Relaxed structures: R-3 In6WO12(0001) on R-3 MgPdF6(0001)

1 cell of In6WO12(0001) on 4 of MgPdF6(0001), with [1-210] along [1-210]; the film is strained by +2.3% and +2.3% in the plane and −1.8% along its normal. The learned potential PET-MAD placed the film on the substrate, for up to three pairs of terminations. DFT then relaxed up to 6 Å on each side of the interface, with the rest of the substrate held and the rest of the film rigid, and the same atoms of each slab alone.

The interface (96 F, 42 In, 16 Mg, 84 O, 16 Pd and 7 W atoms), relaxed in r2SCAN+rVV10:
261
Lattice="-9.718 0 0 4.859 -8.416 0 0 0 50.4" pbc="T T F"
F -4.259 -4.332 6.542
F -6.688 -0.124 6.542
F -4.111 -6.977 6.605
F 0.881 -6.87 6.597
F 3.22 -5.705 6.616
F -1.444 -5.635 6.571
F -6.54 -2.769 6.605
F -1.549 -2.662 6.597
F 0.79 -1.497 6.616
F -3.874 -1.427 6.571
F 0.851 -4.22 6.653
F -1.579 -0.012 6.653
Mg -2.387 -6.982 7.529
Mg -4.817 -2.774 7.529
Pd -4.995 -5.688 7.672
Pd 0.128 -5.561 7.676
Pd -7.424 -1.48 7.672
Pd -2.302 -1.353 7.676
F -0.806 -7.052 8.734
F -3.267 -5.647 8.743
F -3.236 -2.844 8.734
F -5.697 -1.438 8.743
F -3.264 -8.402 8.75
F -5.694 -4.194 8.75
F -5.659 -7.003 8.89
F 1.633 -5.569 8.865
F -0.815 -4.3 8.859
F -8.089 -2.795 8.89
F -0.796 -1.361 8.865
F -3.245 -0.092 8.859
Mg 0.036 -8.408 9.997
Mg -2.394 -4.2 9.997
Mg 2.404 -4.216 10.036
Mg -0.026 -0.008 10.036
F -1.609 -8.336 11.134
F 3.25 -8.336 11.134
F -3.986 -7.062 11.134
F 0.873 -7.062 11.134
F -1.694 -5.641 11.134
F 3.165 -5.641 11.134
F -4.039 -4.128 11.134
F 0.82 -4.128 11.134
F -6.415 -2.854 11.134
F -1.556 -2.854 11.134
F -4.123 -1.433 11.134
F 0.736 -1.433 11.134
Pd -2.429 -7.013 12.249
Pd 2.429 -7.013 12.249
Pd -4.859 -2.805 12.249
Pd 0 -2.805 12.249
F -3.165 -8.385 13.364
F 1.694 -8.385 13.364
F -0.874 -6.965 13.364
F 3.986 -6.965 13.364
F -3.25 -5.69 13.364
F 1.609 -5.69 13.364
F -5.595 -4.177 13.364
F -0.736 -4.177 13.364
F -3.303 -2.756 13.364
F 1.556 -2.756 13.364
F -5.679 -1.482 13.364
F -0.82 -1.482 13.364
Mg -4.859 -5.611 14.502
Mg 0 -5.611 14.502
Mg -7.288 -1.403 14.502
Mg -2.429 -1.403 14.502
F -4.123 -7.044 15.64
F 0.736 -7.044 15.64
F -6.468 -5.531 15.64
F -1.609 -5.531 15.64
F -3.986 -4.257 15.64
F 0.874 -4.257 15.64
F -6.553 -2.836 15.64
F -1.694 -2.836 15.64
F -8.898 -1.323 15.64
F -4.039 -1.323 15.64
F -6.415 -0.049 15.64
F -1.556 -0.049 15.64
Pd -2.429 -4.208 16.756
Pd 2.429 -4.208 16.756
Pd -4.859 0 16.756
Pd 0 0 16.756
F 4.035 -7.065 17.824
F -0.86 -4.133 17.846
F 1.634 -2.861 17.849
F -3.301 -8.389 17.873
F 1.542 -8.356 17.89
F -0.822 -7.134 17.915
F -3.167 -5.58 17.859
F 1.673 -5.579 17.86
F -5.747 -4.188 17.879
F -3.278 -2.902 17.878
F -5.581 -1.362 17.895
F -0.73 -1.366 17.866
Mg -2.477 -7.014 19.048
Mg 2.46 -6.982 18.983
Mg 0.05 -2.781 19.002
Mg -4.896 -2.851 19.05
F -4.14 -6.999 20.04
F -1.466 -5.608 20.005
F -1.626 -2.692 20.037
F 0.86 -4.222 20.085
F -6.532 -2.703 20.145
F -1.595 0 20.055
F -4.221 -4.27 20.208
F -4.05 -1.327 20.2
F 0.814 -7.033 20.289
F 3.133 -5.684 20.266
F 0.831 -1.501 20.304
F -6.565 -0.017 20.396
Pd 0.042 -5.495 21.241
Pd -2.309 -1.345 21.201
Pd -4.957 -5.736 21.282
Pd -7.363 -1.55 21.469
Mg -4.907 -0.022 21.503
F -3.257 -5.792 22.148
F -0.753 -4.022 22.121
F 4.087 -7.143 22.349
F -3.157 -2.643 22.294
F -0.8 -1.378 22.281
F -0.751 -6.85 22.361
F -3.17 -0.076 22.374
F -5.662 -4.498 22.504
F -7.992 -2.945 22.516
F -5.715 -1.501 22.474
F 1.354 -5.531 22.603
F -8.007 -0.396 22.839
Mg -2.461 -4.285 22.963
O -1.529 -5.252 24.418
O -3.76 -3.894 24.411
O -4.034 -6.73 24.577
O -0.3 -8.334 24.723
O 2.514 -6.318 24.833
O -1.993 -1.399 24.772
In 3.887 -7.913 24.917
In 0.32 -6.32 25.036
In -4.03 -1.794 25.104
In -7.081 -0.399 25.449
W -3.194 -5.388 25.485
In -6.68 -4.425 25.521
In -0.663 -2.782 25.631
O -6.035 -2.428 25.645
O 0.806 -4.29 25.715
O -9.122 -0.869 25.686
O -2.186 -6.707 26.442
O -4.78 -5.215 26.507
O -2.356 -3.877 26.543
O 3.305 -8.091 27.13
O 0.827 -6.739 27.169
O -3.962 -1.15 27.178
O -6.906 -4.184 27.705
O -7.116 -0.69 27.654
O -0.292 -2.624 27.759
In 0.786 -4.583 28.022
In -5.78 -2.261 28.011
In -9.332 -0.666 27.987
W 1.716 -8.113 28.192
In -1.744 -7.164 28.477
In -5.435 -5.554 28.499
In -2.258 -3.207 28.503
O -4.057 -7.155 28.753
O -1.084 -5.178 28.799
O -4.332 -3.589 28.803
O 0.083 -8.197 29.279
O 2.447 -6.679 29.268
O -2.295 -1.052 29.282
O 0.972 -3.949 30.119
O -6.397 -2.406 30.12
O -8.906 -1.145 30.118
O -2.013 -7.001 30.641
O -5.201 -5.452 30.641
O -2.263 -3.463 30.642
In -4.056 -7.393 30.967
In -0.902 -5.038 30.967
In -4.52 -3.486 30.964
W -8.02 -2.5 31.168
In -0.56 -8.381 31.371
In 2.597 -6.021 31.372
In -1.802 -1.514 31.371
O 3.743 -7.965 31.694
O 0.553 -6.417 31.692
O -4.055 -1.537 31.695
O -7.125 -3.856 32.217
O 0.083 -2.593 32.219
O -7.29 -1.052 32.218
O -3.887 -6.754 33.049
O -1.538 -5.212 33.05
O -4.047 -3.95 33.048
O -0.342 -8.257 33.571
O 2.596 -6.269 33.572
O -2.014 -1.391 33.571
In 3.957 -7.843 33.896
In 0.339 -6.291 33.894
In -4.056 -1.782 33.897
W -3.161 -5.306 34.098
In -6.661 -4.319 34.301
In -0.56 -2.771 34.3
In -7.121 -0.41 34.301
O 0.804 -4.343 34.625
O -5.975 -2.354 34.624
O -9.165 -0.806 34.622
O -2.266 -6.662 35.147
O -4.776 -5.398 35.149
O -2.431 -3.857 35.148
O 3.321 -8.017 35.98
O 0.812 -6.755 35.978
O -3.887 -1.144 35.978
O -6.872 -4.196 36.501
O -0.342 -2.647 36.501
O -7.122 -0.658 36.502
In 0.803 -4.588 36.826
In -5.761 -2.232 36.826
In 0.339 -0.68 36.824
W 1.698 -8.111 37.028
In -1.802 -7.125 37.231
In -5.419 -5.576 37.23
In -2.262 -3.216 37.231
O -4.055 -7.148 37.555
O -1.116 -5.159 37.553
O -4.306 -3.611 37.552
O 0.083 -8.203 38.079
O 2.428 -6.662 38.077
O -2.266 -1.051 38.076
O 0.972 -3.949 38.908
O -6.397 -2.406 38.909
O -8.906 -1.145 38.908
O -2.001 -7.003 39.416
O -5.21 -5.459 39.416
O -2.267 -3.452 39.417
In -4.049 -7.355 39.757
In -0.938 -5.05 39.758
In -4.492 -3.509 39.756
W -8.02 -2.5 39.919
In -0.551 -8.347 40.175
In 2.62 -6.046 40.175
In -1.835 -1.522 40.175
O 3.717 -7.987 40.444
O 0.586 -6.427 40.444
O -4.063 -1.502 40.444
O -7.167 -3.899 40.99
O 0.065 -2.539 40.99
O -7.234 -1.065 40.991
O -3.902 -6.811 41.818
O -1.478 -5.188 41.82
O -4.094 -3.909 41.819
O -0.297 -8.187 42.478
O 2.632 -6.346 42.478
O -2.095 -1.385 42.473
In 4.075 -7.911 42.584
In 0.341 -6.155 42.583
In -4.174 -1.849 42.584
In -6.596 -4.244 43.041
In -0.527 -2.866 43.038
In -7.222 -0.396 43.041
W -3.162 -5.306 43.091
O 0.947 -4.34 43.464
O -6.049 -2.232 43.465
O 0.482 -0.931 43.463
O -2.433 -6.774 43.899
O -4.797 -5.205 43.901
O -2.258 -3.94 43.902

The strained slab of R-3 In6WO12(0001) alone (42 In, 84 O and 7 W atoms), relaxed in r2SCAN+rVV10:
133
Lattice="-9.718 0 0 4.859 -8.416 0 0 0 33.6" pbc="T T F"
O -4.053 -6.671 7.003
O -1.531 -5.364 7.002
O -3.923 -3.833 7.002
O -0.278 -8.36 7.45
O -1.955 -1.252 7.45
O 2.445 -6.258 7.451
W -3.169 -5.288 7.808
In 3.917 -7.732 7.875
In 0.259 -6.348 7.877
In -3.967 -1.79 7.876
In -6.661 -4.441 8.317
In -0.687 -2.69 8.317
In -7.017 -0.323 8.317
O 0.752 -4.25 8.428
O -6.029 -2.415 8.427
O -9.087 -0.789 8.426
O -2.207 -6.678 9.077
O -4.848 -5.424 9.078
O -2.445 -3.765 9.078
O 3.331 -8.073 9.919
O 0.852 -6.685 9.92
O -3.97 -1.111 9.92
O -6.91 -4.182 10.454
O -0.337 -2.603 10.454
O -7.117 -0.669 10.454
In 0.768 -4.54 10.724
In -5.785 -2.256 10.725
In 0.371 -0.657 10.724
W 1.69 -8.095 10.987
In -1.83 -7.079 11.141
In -5.387 -5.555 11.141
In -2.288 -3.235 11.141
O -4.051 -7.144 11.48
O -1.121 -5.127 11.48
O -4.332 -3.599 11.479
O 0.08 -8.145 12.005
O 2.453 -6.676 12.005
O -2.319 -1.049 12.004
O 0.963 -3.933 12.821
O -6.406 -2.391 12.822
O -8.915 -1.129 12.821
O -2.022 -6.986 13.343
O -5.21 -5.436 13.344
O -2.272 -3.448 13.344
In -4.065 -7.378 13.669
In -0.911 -5.022 13.669
In -4.529 -3.47 13.666
W -8.029 -2.484 13.87
In -0.569 -8.366 14.073
In 2.588 -6.005 14.074
In -1.811 -1.498 14.073
O 3.734 -7.949 14.396
O 0.544 -6.401 14.395
O -4.064 -1.522 14.397
O -7.134 -3.841 14.919
O 0.074 -2.577 14.921
O -7.299 -1.036 14.92
O -3.896 -6.739 15.751
O -1.547 -5.196 15.752
O -4.056 -3.934 15.751
O -0.351 -8.242 16.273
O 2.587 -6.253 16.274
O -2.022 -1.375 16.273
In 3.948 -7.827 16.599
In 0.33 -6.275 16.596
In -4.065 -1.767 16.599
W -3.17 -5.29 16.8
In -6.67 -4.304 17.003
In -0.569 -2.755 17.003
In -7.13 -0.395 17.003
O 0.795 -4.327 17.327
O -5.984 -2.338 17.326
O -9.174 -0.79 17.325
O -2.275 -6.646 17.849
O -2.44 -3.841 17.85
O -4.785 -5.382 17.851
O 3.312 -8.001 18.682
O 0.803 -6.739 18.68
O -3.896 -1.128 18.68
O -6.881 -4.18 19.203
O -0.351 -2.631 19.203
O -7.131 -0.642 19.204
In 0.794 -4.572 19.528
In -5.77 -2.217 19.528
In 0.33 -0.665 19.526
W 1.689 -8.095 19.73
In -1.811 -7.109 19.933
In -5.428 -5.56 19.932
In -2.271 -3.2 19.933
O -4.064 -7.132 20.257
O -1.125 -5.144 20.256
O -4.315 -3.595 20.254
O 0.074 -8.188 20.781
O 2.419 -6.647 20.779
O -2.275 -1.035 20.778
O 0.963 -3.933 21.61
O -6.406 -2.391 21.611
O -8.915 -1.129 21.61
O -2.01 -6.987 22.118
O -5.219 -5.443 22.118
O -2.276 -3.437 22.119
In -4.059 -7.339 22.459
In -0.947 -5.034 22.46
In -4.502 -3.493 22.458
W -8.029 -2.484 22.622
In -0.56 -8.331 22.877
In 2.611 -6.03 22.877
In -1.844 -1.506 22.877
O 3.708 -7.971 23.146
O 0.576 -6.411 23.146
O -4.072 -1.486 23.146
O -7.176 -3.884 23.692
O 0.056 -2.523 23.692
O -7.243 -1.049 23.693
O -3.911 -6.795 24.52
O -1.487 -5.172 24.522
O -4.103 -3.893 24.521
O -0.306 -8.171 25.18
O 2.623 -6.33 25.18
O -2.104 -1.369 25.175
In 4.066 -7.895 25.286
In 0.332 -6.14 25.285
In -4.183 -1.834 25.286
In -6.605 -4.229 25.743
In -0.536 -2.851 25.74
In -7.231 -0.381 25.744
W -3.171 -5.29 25.793
O 0.938 -4.324 26.166
O -6.059 -2.217 26.166
O 0.473 -0.915 26.165
O -2.442 -6.758 26.601
O -4.806 -5.19 26.603
O -2.268 -3.924 26.604
